Relaxed structures from a DFT study of interstitial O near the interface of amorphous HfO2 on amorphous InGaZn4O7

They can include metastable forms and reference structures, such as a clean host or a free molecule. Learned potentials proposed many of the starting structures, and made any amorphous part.

A periodic cell (Ga11Hf40In11O158Zn44, charge -2), relaxed in HSE06:
264
Lattice="11 0 0 0 11 0 0 0 26.5684" pbc="T T T"
O 4.393 8.598 0.099
O 10.941 7.07 0.515
O 2.923 6.494 0.625
O 6.802 8.877 0.837
In 1.486 2.46 0.893
O 9.769 9.432 0.87
Zn 7.362 7 1.076
Zn 0.193 10.75 1.117
O 6.104 5.462 1.318
O 1.285 4.447 1.411
Zn 2.872 8.407 1.426
Zn 5.958 1.749 1.538
O 5.222 10.917 1.515
O 1.929 10.023 1.561
In 8.019 10.4 1.553
Zn 4.384 6.076 1.941
O 7.92 1.361 2.119
O 10.898 1.538 2.054
Zn 10.138 7.835 2.194
Zn 3.418 0.091 2.274
O 2.69 1.901 2.506
Zn 5.62 9.033 2.459
Zn 6.949 4.402 2.691
O 8.447 7.044 2.7
O 8.895 4.035 2.761
O 4.211 7.838 2.841
Ga 9.298 2.272 2.857
O 5.56 3.034 2.938
Zn 1.399 5.202 3.138
O 3.407 5.463 3.541
O 7.139 9.722 3.507
O 0.118 6.563 3.633
Zn 1.01 1.843 3.75
In 3.675 3.318 3.814
O 10.262 9.186 3.919
In 9.042 5.659 4.175
O 4.087 10.76 4.158
O 1.612 3.616 4.329
Zn 6.006 0.007 4.486
O 2.218 8.411 4.539
O 10.067 1.87 4.555
Ga 3.578 7.042 4.613
O 7.071 4.839 4.666
Zn 8.311 8.757 4.695
Ga 0.436 8 4.755
Zn 10.153 10.95 4.797
Zn 6.422 3.04 4.928
O 7.226 1.354 5.05
O 1.338 0.311 5.115
Ga 2.804 10.055 5.215
O 4.567 2.944 5.608
O 5.079 7.443 5.567
O 8.299 7.122 5.717
Zn 1.149 4.707 5.896
O 10.148 4.969 5.857
Zn 6.486 6.149 6.009
O 8.893 10.276 6.114
Zn 9.706 3.068 6.217
O 2.502 6.104 6.235
O 0.132 7.938 6.56
O 5.86 10.777 6.572
Ga 1.274 1.357 6.672
Zn 4.719 1.395 6.686
Ga 7.679 0.6 6.767
Zn 5.314 8.932 6.769
O 0.654 3.039 6.942
O 3.222 9.393 6.917
O 8.246 2.399 7.244
O 2.92 1.052 7.421
In 9.572 6.529 7.351
Zn 10.225 9.579 7.414
O 5.669 5.178 7.551
Zn 3.774 5.349 7.563
Zn 1.978 7.679 7.59
O 0.114 0.349 7.688
In 6.906 3.576 8.302
O 8.136 5.339 8.315
O 6.353 8.21 8.295
O 5.337 2.113 8.476
Ga 2.682 10.443 8.488
O 7.69 0.141 8.648
Zn 0.762 3.944 8.746
O 10.956 5.708 8.767
O 9.437 8.376 8.762
O 2.728 4.17 8.922
O 3.401 6.958 8.931
O 1.403 9.141 8.866
Zn 3.438 2.369 9.183
Zn 5.814 0.464 9.376
Ga 0.292 0.952 9.432
In 6.665 6.317 9.41
Zn 4.656 8.338 9.432
O 4.228 10.238 9.583
In 7.689 9.272 9.74
O 2.088 0.776 9.83
O 10.825 2.641 9.817
Zn 8.225 1.308 10.336
In 10.905 8.969 10.32
O 7.374 3.102 10.419
O 5.334 5.034 10.404
Ga 10.252 5.962 10.43
O 10.134 10.933 10.376
In 3.316 5.544 10.511
O 6.101 7.956 10.767
O 8.421 6.179 10.884
O 6.882 10.975 11.026
O 4.043 2.118 11.075
O 0.436 7.18 11.189
Zn 5.576 3.34 11.349
In 3.38 0.015 11.509
O 8.91 8.924 11.48
Zn 8.392 4.318 11.573
O 10.397 4.587 11.692
Zn 10.737 2.66 11.755
O 1.626 9.87 11.963
O 2.269 4.652 12.124
O 3.677 6.966 12.129
Zn 2.037 8.013 12.19
Zn 9.388 10.667 12.213
O 9.062 1.624 12.266
Zn 2.71 2.713 12.386
Ga 5.205 7.953 12.409
Zn 8.291 7.391 12.484
O 4.716 9.721 12.578
Zn 6.368 10.801 12.875
O 0.995 1.88 12.989
Zn 0.533 5.509 13.028
O 5.131 3.992 13.235
O 6.504 7.092 13.41
O 3.731 0.933 13.476
O 8.171 4.143 13.54
Zn 3.481 5.125 13.648
Zn 1.049 10.903 13.674
O 6.531 1.62 13.774
Ga 8.244 2.309 13.808
O 1.365 7.17 13.806
Zn 6.478 5.139 13.911
O 9.506 6.715 13.892
O 10.182 10.024 13.868
Zn 10.716 8.17 14.307
O 7.121 9.643 14.294
O 2.934 3.205 14.412
O 10.91 4.318 14.639
Zn 4.07 10.273 14.608
Hf 4.796 2.255 14.666
O 4.471 8.271 14.856
O 2.154 9.776 14.929
Hf 1.105 2.73 14.979
O 9.255 1.577 15.165
Hf 9.247 5.295 15.319
Hf 8.709 10.381 15.347
Hf 2.546 7.75 15.434
O 3.077 5.787 15.463
Hf 6.469 7.888 15.498
O 0.922 0.908 15.619
O 7.225 5.93 15.586
O 4.769 0.719 16.04
O 5.071 3.777 16.076
O 8.441 8.391 16.088
O 8.165 3.813 16.247
O 0.602 8.017 16.163
O 7.527 0.492 16.568
O 10.189 10.055 16.627
O 1.808 3.338 16.817
Hf 1.253 10.298 16.853
O 5.369 6.568 17.031
O 5.882 9.112 17.039
Hf 3.371 4.64 17.123
O 9.782 6.062 17.121
Hf 8.713 2.108 17.205
O 2.842 8.771 17.238
Hf 6.563 4.741 17.356
Hf 10.027 8.076 17.425
Hf 5.834 0.08 17.666
O 10.238 3.536 18.04
O 1.904 0.704 18.084
Hf 4.455 7.946 18.171
O 10.11 1.067 18.312
O 7.223 2.859 18.328
O 2.963 6.222 18.338
Hf 0.886 2.312 18.509
O 4.87 4.275 18.518
O 0.252 9.413 18.645
O 7.66 5.828 18.762
O 8.706 8.659 18.91
O 7.462 0.268 19.032
O 4.704 9.888 18.967
O 5.075 1.485 19.225
O 2.304 3.786 19.226
Hf 9.538 5.099 19.18
O 0.308 6.866 19.359
Hf 9.338 10.6 19.555
O 5.595 7.413 19.824
Hf 4.17 3.219 20.081
Hf 1.838 5.673 20.082
Hf 7.187 1.968 20.313
Hf 7.632 7.641 20.26
Hf 1.036 8.755 20.347
O 8.64 3.614 20.36
O 0.613 1.984 20.519
O 2.724 7.562 20.65
O 2.375 10.298 20.567
Hf 4.337 10.957 20.564
O 10.93 4.662 20.712
O 8.961 1.099 20.85
O 8.978 6.388 20.923
O 10.852 10.323 21.049
O 5.874 3.39 21.119
O 3.312 1.653 21.184
O 3.562 4.987 21.193
O 8.322 9.485 21.28
O 6.14 0.497 21.441
Hf 9.991 2.714 21.562
Hf 4.668 7.348 21.662
Hf 1.569 0.703 21.843
O 4.71 9.412 21.877
O 6.696 7.927 22.132
O 10.943 7.979 22.051
O 1.387 5.921 22.31
Hf 10.218 5.87 22.448
O 7.842 2.519 22.657
O 5.702 5.85 22.662
Hf 6.606 9.982 22.674
Hf 9.87 9.835 22.836
O 10.837 1.141 22.946
O 1.72 3.246 22.987
Hf 6.522 4.034 22.975
O 1.622 9.727 23.002
Hf 2.949 4.66 23.137
O 10.279 3.93 23.17
O 8.24 5.451 23.414
O 3.546 7.272 23.356
Hf 1.522 7.71 23.439
O 8.268 10.865 23.524
O 4.602 3.462 23.674
O 2.369 0.989 23.792
O 8.808 8.249 23.778
Hf 7.093 7.045 24.088
O 5.713 0.616 24.268
O 10.952 6.71 24.442
Hf 0.528 2.446 24.506
O 6.051 8.874 24.462
Hf 7.747 1.456 24.651
O 10.771 9.632 24.714
O 2.463 5.647 24.848
Hf 4.059 1.866 24.918
Zn 9.112 4.111 24.864
O 7.149 3.526 24.965
Hf 1.833 10.427 24.993
O 9.53 2.084 25.085
O 5.585 6.104 25.267
O 2.132 8.404 25.262
Hf 3.888 7.15 25.456
O 2.378 2.877 25.632
Hf 9.844 8.065 25.636
O 10.958 4.102 25.688
O 3.657 10.999 25.761
O 8.202 6.918 25.873
O 0.801 0.848 26.051
Hf 5.573 10.157 26.053
Zn 5.872 4.357 26.239
O 7.34 0.262 26.252
Hf 1.079 5.609 26.368
O 5.092 2.565 26.491

A periodic cell (Ga22Hf80In22O315Zn88), relaxed in HSE06:
527
Lattice="11 11 0 -11 11 0 0 0 26.5684" pbc="T T T"
O -6.613 8.605 0.118
O 4.387 8.605 0.124
O -0.058 7.097 0.532
O -0.055 18.109 0.544
O 2.942 6.465 0.641
O 2.947 17.469 0.641
In 1.466 2.496 0.841
In 1.43 13.516 0.827
O -4.232 8.949 0.904
O 6.764 8.955 0.921
O -1.295 9.476 0.876
O -1.294 20.489 0.879
Zn 0.139 10.778 1.032
Zn -3.666 7.083 1.093
Zn -3.653 18.092 1.112
Zn 0.153 21.773 1.063
O -4.837 5.52 1.32
O -4.833 16.538 1.308
O 1.275 4.456 1.44
Zn -8.14 8.357 1.426
Zn 2.857 8.355 1.437
O 1.858 9.956 1.403
Zn -5.093 12.775 1.403
Zn 5.912 12.783 1.436
O 1.287 15.474 1.447
O -9.135 9.955 1.478
O -5.836 10.962 1.5
O 5.163 10.971 1.514
In -3.022 10.49 1.56
In 7.975 10.49 1.585
O -0.131 1.563 2.048
Zn 4.42 6.025 1.957
O -0.154 12.568 2.009
Zn 4.416 17.024 1.963
Zn -7.674 11.053 2.15
Zn 3.303 11.056 2.112
Zn -0.834 7.892 2.169
Zn -0.835 18.918 2.18
O -3.188 12.412 2.283
O 7.838 12.414 2.297
O 2.596 12.854 2.436
Zn -5.47 9.14 2.489
Zn 5.527 9.126 2.506
O -8.363 12.856 2.453
O -5.584 14.207 2.578
O -2.092 4.096 2.727
Zn -4.067 4.372 2.71
O 5.438 14.189 2.663
O -2.103 15.112 2.675
Zn -4.082 15.362 2.691
Ga -1.69 2.334 2.813
O -2.577 7.212 2.772
Ga -1.711 13.35 2.757
O -2.567 18.238 2.788
O -6.769 7.797 2.872
O 4.215 7.79 2.872
Zn 1.463 5.166 3.174
Zn 1.467 16.177 3.189
O 3.446 5.398 3.578
O 0.112 6.513 3.628
O -3.956 9.943 3.564
O 7.031 9.945 3.586
O 3.455 16.407 3.603
Zn 1.013 1.821 3.711
Zn 0.965 12.835 3.708
In -7.255 14.208 3.706
In 3.688 14.188 3.687
O 0.116 17.501 3.655
O -0.757 9.165 3.918
O -0.707 20.174 3.906
O 3.926 10.542 3.965
O -7.006 10.57 4.009
In -1.948 5.691 4.136
In -1.953 16.694 4.118
O 1.732 3.522 4.4
Zn -2.795 8.637 4.377
Zn -5.213 11.225 4.389
Zn 5.701 11.182 4.384
O 1.695 14.531 4.399
Zn 8.229 8.685 4.466
O -1.053 12.873 4.493
O -1.009 1.869 4.558
O -3.909 4.87 4.649
Ga 3.585 7.012 4.602
O 2.165 8.341 4.554
O -3.902 15.863 4.611
Ga 3.636 18.032 4.603
O 2.204 19.336 4.6
Zn -0.877 10.937 4.72
Ga 0.385 7.943 4.769
Zn 10.153 10.927 4.769
Ga 0.413 18.944 4.765
O 4.877 13.022 5.034
O -5.985 13.079 5.032
O -9.699 11.296 5.1
O 1.263 11.307 5.097
Ga -8.245 10.015 5.174
Ga 2.705 10.013 5.157
Zn 6.181 14.389 5.377
Zn -4.63 14.361 5.492
O -2.697 7.191 5.652
O 5.026 7.328 5.696
O -5.934 7.384 5.707
O -2.717 18.162 5.67
Zn 1.132 4.713 5.88
O -0.864 5.027 5.852
Zn 1.054 15.679 5.898
O -0.946 15.949 5.853
Zn -1.24 3.125 6.108
Zn -4.453 6.145 6.115
O 8.905 10.213 6.085
O -2.093 10.448 6.134
Zn -1.419 14.056 6.091
Zn -4.465 17.134 6.065
O 2.43 6.115 6.208
O 7.427 12.986 6.319
O 2.397 17.073 6.265
O 5.877 10.681 6.362
O -4.984 10.866 6.383
Ga 1.228 1.358 6.639
O 0.1 7.951 6.582
O 0.104 18.9 6.57
Ga 1.213 12.336 6.66
O -3.225 13.436 6.744
Zn -5.635 8.991 6.755
Zn -6.308 12.332 6.775
Zn 4.712 12.291 6.802
O 0.612 3.041 6.93
Zn 5.223 8.855 6.851
O -7.698 9.493 6.896
O 3.203 9.461 6.888
Ga 7.586 11.163 6.893
O 0.489 13.983 6.921
O -5.623 15.506 6.896
O 5.358 15.497 6.896
Ga -3.314 11.529 6.953
In -1.529 6.592 7.324
O 8.196 13.793 7.257
In -1.532 17.556 7.322
Zn -0.81 9.585 7.354
O -8.123 12.116 7.409
O 2.874 12.104 7.422
Zn -0.722 20.536 7.408
Zn 3.756 5.365 7.468
Zn 2.017 7.709 7.537
Zn 3.707 16.296 7.494
Zn 1.995 18.663 7.547
O 0.062 0.36 7.662
O 0.149 11.286 7.735
O -3.402 5.643 7.992
O -3.352 16.528 8.004
O 6.269 8.303 8.428
O -4.678 8.405 8.386
In -4.401 14.682 8.431
Ga -8.331 10.472 8.476
Ga 2.661 10.459 8.503
O 5.271 13.039 8.519
O -5.763 13.055 8.515
In 6.576 14.731 8.468
Zn 0.665 3.931 8.732
O -0.335 5.594 8.746
O -1.63 8.421 8.736
O 7.646 11.17 8.702
Zn 0.657 14.893 8.714
O -0.304 16.575 8.725
O 3.501 6.904 8.773
O -3.314 11.3 8.763
O -1.6 19.384 8.766
O 1.393 20.149 8.786
O 2.621 4.183 8.928
O 1.472 9.088 8.907
O 2.627 15.16 8.905
O 3.473 17.925 8.866
Zn -7.685 13.383 9.21
Zn 3.348 13.366 9.211
Ga 0.234 0.957 9.406
Zn -6.374 8.377 9.489
Ga 0.263 11.936 9.461
In -4.25 6.512 9.648
O -6.825 10.273 9.621
O 4.196 10.253 9.629
Zn 5.763 11.515 9.599
Zn -5.27 11.564 9.619
In -4.251 17.5 9.609
Zn 4.574 8.321 9.7
O -0.298 2.627 9.809
In 7.719 9.333 9.842
In -3.316 9.389 9.805
O -8.97 11.797 9.818
O 2.062 11.806 9.844
O -0.3 13.607 9.816
O 5.364 15.937 10.043
O -5.638 15.955 10.064
In -0.121 8.952 10.258
In -0.063 19.979 10.319
In 3.315 5.573 10.427
O -0.89 10.897 10.384
O 10.088 10.928 10.355
Zn -2.751 12.382 10.446
Zn 8.284 12.381 10.394
O 7.378 14.146 10.434
O -3.643 14.151 10.416
Ga -0.728 5.941 10.477
In 3.304 16.532 10.455
Ga -0.704 16.952 10.451
O -2.567 6.131 10.906
O -4.947 8.023 10.882
O 6.246 8.059 10.946
O -2.548 17.144 10.867
O 0.559 18.147 11.036
O 0.471 7.175 11.099
O -4.116 11.018 11.097
O 6.961 11.033 11.09
O -6.949 13.133 11.052
O 4.077 13.133 11.055
Zn -5.444 14.392 11.368
Zn 5.584 14.367 11.377
O -2.09 8.899 11.484
In -7.678 11.019 11.543
In 3.341 11.04 11.546
O -1.989 19.893 11.51
O 3.745 7.349 11.586
Zn -2.566 15.303 11.626
Zn -2.552 4.28 11.653
O -0.534 4.581 11.723
O -0.568 15.588 11.707
Zn -0.232 2.642 11.763
Zn -0.234 13.659 11.771
O -9.413 9.832 11.92
O 1.591 9.928 11.983
Zn 2.027 8.065 12.109
O 2.306 15.638 12.082
O 3.713 17.934 12.075
O 2.42 4.743 12.151
Zn -1.552 10.644 12.242
Zn 9.429 10.667 12.242
Zn 2.055 18.977 12.165
O -1.917 12.62 12.291
O 9.093 12.638 12.306
Zn -8.256 13.736 12.399
Zn 2.746 13.712 12.412
Zn -2.725 18.413 12.522
Zn -2.686 7.416 12.562
Ga -5.839 7.971 12.599
Ga 5.178 8.042 12.594
O -6.298 9.758 12.588
O 4.759 9.847 12.617
Zn -4.632 10.797 12.947
Zn 6.425 10.848 12.941
O 1.037 1.871 12.963
O 1.014 12.899 12.991
Zn 0.579 5.509 13.078
Zn 0.563 16.467 13.071
O -5.852 15.013 13.201
O 5.154 15.045 13.176
O 6.519 7.029 13.42
O -4.447 7.051 13.428
O -7.264 11.952 13.46
O 3.698 12.011 13.47
O -2.8 4.135 13.575
O -2.813 15.115 13.551
Zn 3.491 16.147 13.625
O 1.464 7.178 13.728
Zn -9.951 10.88 13.697
Zn 1.054 10.914 13.713
Zn 3.491 4.997 13.805
O -4.454 12.624 13.804
O 6.556 12.661 13.797
O 1.379 18.146 13.77
O -1.417 6.688 13.882
O -0.793 9.993 13.879
Ga -2.729 13.288 13.859
Ga 8.287 13.306 13.878
O -1.477 17.685 13.884
O -0.794 21.005 13.885
Zn -4.498 5.112 13.982
Zn -4.497 16.099 13.968
Zn -0.222 8.151 14.314
O -3.832 9.607 14.291
O 7.185 9.6 14.267
Zn -0.274 19.139 14.325
O 2.934 3.167 14.421
O 2.957 14.258 14.421
O -0.056 4.305 14.635
O 4.502 8.175 14.625
Zn -6.923 10.269 14.607
Zn 4.074 10.318 14.592
O -0.069 15.301 14.643
O -6.481 8.214 14.716
Hf -6.189 13.221 14.699
Hf 4.809 13.279 14.678
O -8.812 9.739 14.888
O 2.206 9.766 14.924
Hf 1.098 2.691 14.995
Hf 1.142 13.73 14.993
O -1.705 12.537 15.182
O 9.327 12.563 15.196
Hf -1.726 16.279 15.345
Hf -1.711 5.284 15.353
Hf 2.584 7.74 15.411
Hf -2.253 10.339 15.379
Hf 8.744 10.339 15.379
O 3.102 16.787 15.446
Hf 2.567 18.734 15.416
O 3.059 5.768 15.513
Hf -4.486 7.863 15.533
Hf 6.513 7.853 15.512
O -3.722 5.919 15.619
O -10.034 11.852 15.588
O 0.974 11.893 15.605
O -3.738 16.902 15.612
O -6.226 11.685 16.029
O 4.772 11.722 16.008
O 5.109 14.801 16.042
O 0.647 7.936 16.128
O -2.523 8.363 16.116
O -5.94 14.776 16.052
O -2.538 19.36 16.113
O -2.797 3.786 16.242
O -2.813 14.774 16.227
O 0.636 18.965 16.152
O 7.535 11.485 16.534
O -0.732 10.005 16.609
O -3.453 11.46 16.569
O -0.762 21.006 16.633
O 1.801 3.307 16.809
O 1.829 14.34 16.823
Hf -9.7 10.277 16.866
Hf 1.318 10.3 16.868
O -5.617 6.574 17.016
O 5.39 6.592 17.002
O -5.127 9.105 17.016
O 5.839 9.127 16.955
O -1.175 6.04 17.14
Hf 3.388 15.652 17.122
O -1.186 17.038 17.13
Hf 3.357 4.62 17.186
O -8.104 8.771 17.186
O 2.906 8.761 17.189
Hf -2.265 13.083 17.217
Hf 8.728 13.087 17.232
Hf -4.404 4.728 17.378
Hf -4.412 15.711 17.369
Hf -0.891 8.049 17.457
Hf -0.908 19.041 17.469
Hf -5.148 11.069 17.681
Hf 5.844 11.086 17.652
O -0.758 14.514 18.049
O -0.759 3.515 18.063
O -9.071 11.7 18.073
O 1.947 11.718 18.08
Hf -6.529 7.927 18.187
Hf 4.484 7.931 18.18
O -0.855 1.039 18.298
O -0.858 12.034 18.297
O -3.767 13.843 18.318
O 7.233 13.869 18.328
O 2.978 17.232 18.329
O 2.997 6.234 18.365
Hf 0.893 2.3 18.518
Hf 0.901 13.313 18.517
O -6.113 15.259 18.514
O 4.88 15.267 18.499
O 0.345 9.391 18.629
O 0.322 20.393 18.644
O -3.321 5.821 18.75
O -3.33 16.79 18.732
O -2.234 8.657 18.92
O -2.26 19.661 18.918
O -6.279 9.877 18.967
O 4.749 9.88 18.957
O -3.522 11.263 19.03
O 7.491 11.292 18.995
O 2.325 3.803 19.19
Hf -1.45 5.101 19.193
O -5.916 12.479 19.218
O 5.083 12.486 19.202
O 2.31 14.799 19.225
Hf -1.46 16.093 19.186
O 0.312 6.861 19.343
O 0.299 17.859 19.335
Hf -1.649 10.603 19.57
Hf 9.351 10.603 19.566
O -5.372 7.422 19.832
O 5.635 7.432 19.837
Hf 1.842 5.673 20.104
Hf -6.818 14.215 20.1
Hf 4.176 14.224 20.083
Hf 1.838 16.672 20.089
Hf -3.34 7.677 20.287
Hf 7.657 7.694 20.309
Hf -3.804 12.97 20.317
Hf 7.195 12.979 20.313
O -2.357 3.625 20.374
Hf 1.059 8.758 20.367
O -2.356 14.614 20.365
Hf 1.057 19.759 20.373
O 0.623 1.991 20.518
Hf 4.349 10.963 20.548
O 0.621 12.986 20.515
O -8.614 10.299 20.574
O 2.392 10.298 20.567
Hf -6.655 10.956 20.563
O 2.739 18.561 20.639
O -0.06 4.665 20.724
O 2.735 7.559 20.669
O -0.069 15.667 20.724
O -2.027 12.11 20.848
O 8.971 12.113 20.84
O -2.019 6.393 20.93
O -2.03 17.39 20.924
O -0.132 10.325 21.046
O -5.108 14.399 21.108
O 5.886 14.402 21.106
O -0.135 21.328 21.051
O 3.556 4.963 21.199
O -7.678 12.652 21.183
O 3.326 12.654 21.174
O 3.565 15.986 21.193
O -2.655 9.501 21.285
O 8.345 9.507 21.282
O -4.852 11.504 21.435
O 6.15 11.508 21.422
Hf -1 2.725 21.567
Hf -0.996 13.724 21.564
Hf -6.313 7.365 21.669
Hf 4.688 7.38 21.675
Hf -9.431 11.703 21.842
Hf 1.578 11.703 21.84
O -6.291 9.426 21.89
O 4.704 9.44 21.891
O -0.048 7.972 22.06
O -0.053 18.97 22.061
O -4.294 7.965 22.152
O 6.702 7.986 22.168
O 1.395 5.917 22.317
O 1.393 16.922 22.311
Hf -0.784 5.883 22.465
Hf -0.788 16.882 22.458
O 5.747 5.877 22.631
O -5.264 5.87 22.65
Hf -4.407 10.019 22.709
Hf 6.577 10.039 22.723
O -3.157 13.524 22.661
O 7.845 13.521 22.663
Hf -1.116 9.845 22.845
Hf -1.12 20.85 22.849
O -0.171 1.143 22.94
O -0.164 12.146 22.935
O 1.723 3.232 22.961
O -9.394 9.713 23.01
O 1.61 9.72 23.011
O 1.73 14.239 22.955
Hf -4.466 15.06 22.968
Hf 6.533 15.05 22.967
Hf 2.941 4.656 23.144
Hf 2.948 15.664 23.137
O -0.708 3.931 23.186
O -0.705 14.932 23.187
O -2.732 5.472 23.431
O 3.568 7.267 23.363
Hf 1.541 7.701 23.445
O -2.728 16.48 23.435
O 3.56 18.269 23.358
Hf 1.532 18.696 23.452
O -2.721 10.868 23.553
O 8.276 10.872 23.556
O -6.386 14.471 23.625
O 4.613 14.47 23.634
O -2.168 8.251 23.777
O -8.652 11.975 23.784
O 2.356 11.979 23.787
O -2.165 19.256 23.783
Hf -3.896 7.061 24.09
Hf -3.894 18.071 24.096
O -5.277 11.581 24.23
O 5.727 11.586 24.233
Hf 0.53 2.454 24.487
O -0.039 6.715 24.463
O -4.945 8.876 24.492
O 6.055 8.885 24.503
Hf 0.535 13.455 24.477
O -0.042 17.713 24.474
Hf -3.251 12.492 24.638
O -0.231 9.663 24.743
Hf 7.75 12.489 24.653
O -0.232 20.668 24.746
Hf -6.947 12.869 24.847
Zn -1.872 4.123 24.879
O 2.458 5.664 24.852
Hf 4.051 12.877 24.864
Zn -1.867 15.123 24.882
O 2.455 16.668 24.85
Hf -9.171 10.419 25.004
Hf 1.834 10.419 25.01
O -3.827 14.563 24.957
O 7.169 14.557 24.96
O -1.465 2.089 25.099
O -1.467 13.091 25.09
O 5.592 6.109 25.244
O -5.407 6.11 25.258
O 2.145 8.398 25.262
O 2.14 19.399 25.27
Hf -7.098 7.152 25.461
Hf 3.901 7.151 25.467
O 2.388 2.891 25.585
Hf -1.154 8.083 25.633
O 2.389 13.896 25.586
Hf -1.155 19.091 25.643
O -0.022 4.099 25.715
O -7.341 11.011 25.747
O -0.016 15.094 25.728
O 3.664 11.018 25.754
O -2.813 6.982 25.9
O -2.816 17.998 25.908
O 0.801 11.88 26.036
O 0.809 0.872 26.056
Hf -5.444 10.17 26.051
Hf 5.557 10.171 26.069
O -3.719 11.371 26.302
O 7.283 11.372 26.316
Zn -5.1 15.392 26.253
Zn 5.899 15.389 26.253
Hf 1.083 5.629 26.38
O -5.898 13.592 26.363
O 5.098 13.595 26.394
Hf 1.082 16.639 26.383
